Relaxed structures: Pnma LaLuO3(001) on Pnma LaInO3(001)

1 cell of LaLuO3(001) on 1 of LaInO3(001), with [100] along [100]; the film is strained by −0.3% and −0.8% in the plane and +0.5% along its normal. The learned potential PET-MAD placed the film on the substrate, for up to three pairs of terminations. DFT then relaxed up to 6 Å on each side of the interface, with the rest of the substrate held and the rest of the film rigid, and the same atoms of each slab alone.

The interface (14 In, 28 La, 14 Lu and 84 O atoms), relaxed in r2SCAN+rVV10:
140
Lattice="5.9405 0 0 0 8.2268 0 0 0 53.76" pbc="T T F"
O 2 0.188 7.327
O 1.998 3.937 7.323
O 0.218 6.17 7.778
La 3.077 2.068 8.105
La 2.643 6.176 8.079
In 0.108 4.127 8.229
In 0.109 8.217 8.232
O 5.572 2.055 8.498
O 4.167 4.569 9.243
O 4.176 7.763 9.251
O 1.103 4.466 10.087
O 1.112 7.859 10.084
O 2.683 2.055 10.375
La 5.608 6.168 10.899
In 2.987 4.122 11.024
In 2.99 8.218 11.023
La 0.331 2.059 11.139
O 3.254 6.169 11.671
O 4.741 0.528 12.17
O 4.739 3.587 12.171
O 1.791 0.496 12.772
O 1.791 3.617 12.772
O 0.27 6.17 13.238
La 3.288 2.057 13.803
In 0 0 13.892
In 0 4.113 13.892
La 2.652 6.17 13.982
O 5.67 2.057 14.547
O 4.149 4.61 15.013
O 4.149 7.731 15.013
O 1.179 4.61 15.634
O 1.179 7.731 15.634
O 2.7 2.057 16.1
La 5.622 6.17 16.665
In 2.97 0 16.754
La 0.318 2.057 16.844
In 2.97 4.113 16.754
O 3.241 6.17 17.408
O 4.761 0.496 17.875
O 4.761 3.617 17.875
O 1.791 0.496 18.495
O 1.791 3.617 18.495
O 0.27 6.17 18.962
La 3.288 2.057 19.526
In 0 0 19.616
In 0 4.113 19.616
La 2.652 6.17 19.705
O 5.67 2.057 20.27
O 4.149 4.61 20.736
O 4.149 7.731 20.736
O 1.179 4.602 21.352
O 1.179 7.738 21.352
O 2.703 2.056 21.834
La 5.619 6.17 22.378
In 2.967 0.002 22.472
In 2.967 4.111 22.472
La 0.314 2.056 22.572
O 3.229 6.17 23.108
O 4.758 0.484 23.592
O 4.758 3.628 23.592
O 1.788 0.48 24.218
O 1.789 3.632 24.219
O 0.269 6.169 24.673
La 3.28 2.056 25.242
In 5.928 4.126 25.338
In 5.928 8.213 25.338
La 2.654 6.169 25.397
O 5.671 2.056 25.97
O 4.144 4.601 26.467
O 4.144 7.737 26.467
O 1.171 4.604 27.079
O 1.171 7.735 27.079
O 2.691 2.056 27.539
La 5.639 6.169 28.116
Lu 2.965 0.006 28.218
Lu 2.965 4.105 28.218
La 0.279 2.056 28.273
O 3.23 6.169 28.875
O 4.76 0.505 29.353
O 4.759 3.605 29.354
O 1.792 0.499 29.973
O 1.791 3.611 29.973
O 0.261 6.169 30.417
La 3.253 2.055 31.035
Lu 5.934 4.114 31.106
Lu 5.934 8.224 31.106
La 2.673 6.169 31.184
O 5.661 2.055 31.789
O 4.144 4.617 32.262
O 4.143 7.721 32.262
O 1.177 4.643 32.854
O 1.175 7.695 32.853
O 2.677 2.056 33.318
La 5.641 6.168 33.928
Lu 2.957 0 34.011
Lu 2.957 4.111 34.011
La 0.272 2.056 34.094
O 3.236 6.169 34.703
O 4.738 0.528 35.167
O 4.739 3.584 35.166
O 1.766 0.531 35.755
O 1.768 3.581 35.757
O 0.267 6.169 36.221
La 3.243 2.054 36.83
Lu 5.928 4.112 36.914
Lu 5.927 8.225 36.912
La 2.671 6.168 36.997
O 5.647 2.055 37.605
O 4.149 4.643 38.072
O 4.143 7.699 38.067
O 1.177 4.643 38.659
O 1.175 7.695 38.658
O 2.677 2.056 39.123
La 5.641 6.168 39.733
Lu 2.957 0 39.816
Lu 2.957 4.111 39.815
La 0.272 2.056 39.899
O 3.236 6.169 40.507
O 4.738 0.528 40.972
O 4.739 3.584 40.971
O 1.747 0.551 41.546
O 1.749 3.564 41.548
O 0.258 6.169 42.017
La 3.264 2.055 42.625
Lu 0.003 4.128 42.743
Lu 0.003 8.208 42.742
La 2.626 6.164 42.826
O 5.651 2.056 43.413
O 3.999 4.425 43.689
O 3.998 7.91 43.687
O 1.227 4.658 44.479
O 1.225 7.678 44.481
O 2.604 2.054 45.353
Lu 3.155 4.144 45.565
Lu 3.155 8.191 45.563
La 0.195 2.053 45.671
La 5.809 6.168 45.864
O 3.294 6.167 46.115
O 5.12 0.162 46.437
O 5.122 3.944 46.434

The strained slab of Pnma LaLuO3(001) alone (14 La, 14 Lu and 42 O atoms), relaxed in r2SCAN+rVV10:
70
Lattice="5.9405 0 0 0 8.2268 0 0 0 33.6" pbc="T T F"
O 0.737 4.199 7.304
O 0.738 8.136 7.302
O 3.254 2.054 7.413
La 5.599 2.054 7.807
La 5.688 6.168 8.05
Lu 2.695 0.075 8.115
Lu 2.695 4.034 8.116
O 3.193 6.167 8.265
O 4.612 0.43 9.29
O 4.612 3.677 9.292
O 1.879 0.368 9.984
O 1.88 3.742 9.986
O 0.276 6.168 10.287
La 3.254 2.054 10.932
Lu 5.922 0.012 10.976
Lu 5.922 4.096 10.976
La 2.689 6.167 11.057
O 5.66 2.054 11.666
O 4.158 4.652 12.168
O 4.157 7.683 12.168
O 1.171 4.641 12.741
O 1.17 7.694 12.74
O 2.671 2.054 13.205
La 5.635 6.167 13.815
Lu 2.951 4.109 13.897
Lu 2.951 8.225 13.898
La 0.267 2.054 13.981
O 3.231 6.168 14.589
O 4.732 0.526 15.054
O 4.734 3.583 15.053
O 1.76 0.53 15.641
O 1.762 3.579 15.644
O 0.261 6.167 16.107
La 3.237 2.053 16.717
Lu 5.922 4.111 16.8
Lu 5.921 8.224 16.799
La 2.666 6.167 16.883
O 5.641 2.054 17.491
O 4.143 4.641 17.958
O 4.137 7.697 17.953
O 1.171 4.641 18.545
O 1.17 7.694 18.545
O 2.671 2.054 19.009
La 5.635 6.167 19.619
Lu 2.951 4.109 19.702
Lu 2.951 8.225 19.702
La 0.267 2.054 19.786
O 3.231 6.168 20.394
O 4.732 0.526 20.858
O 4.734 3.583 20.857
O 1.741 0.55 21.432
O 1.744 3.562 21.435
O 0.252 6.168 21.904
La 3.258 2.054 22.512
Lu 5.938 4.127 22.629
Lu 5.938 8.207 22.628
La 2.62 6.162 22.712
O 5.645 2.054 23.3
O 3.994 4.423 23.576
O 3.993 7.908 23.574
O 1.222 4.656 24.365
O 1.219 7.677 24.367
O 2.599 2.053 25.24
Lu 3.149 8.19 25.449
Lu 3.149 4.143 25.452
La 0.189 2.052 25.558
La 5.804 6.167 25.75
O 3.288 6.166 26.002
O 5.115 0.16 26.323
O 5.116 3.942 26.32
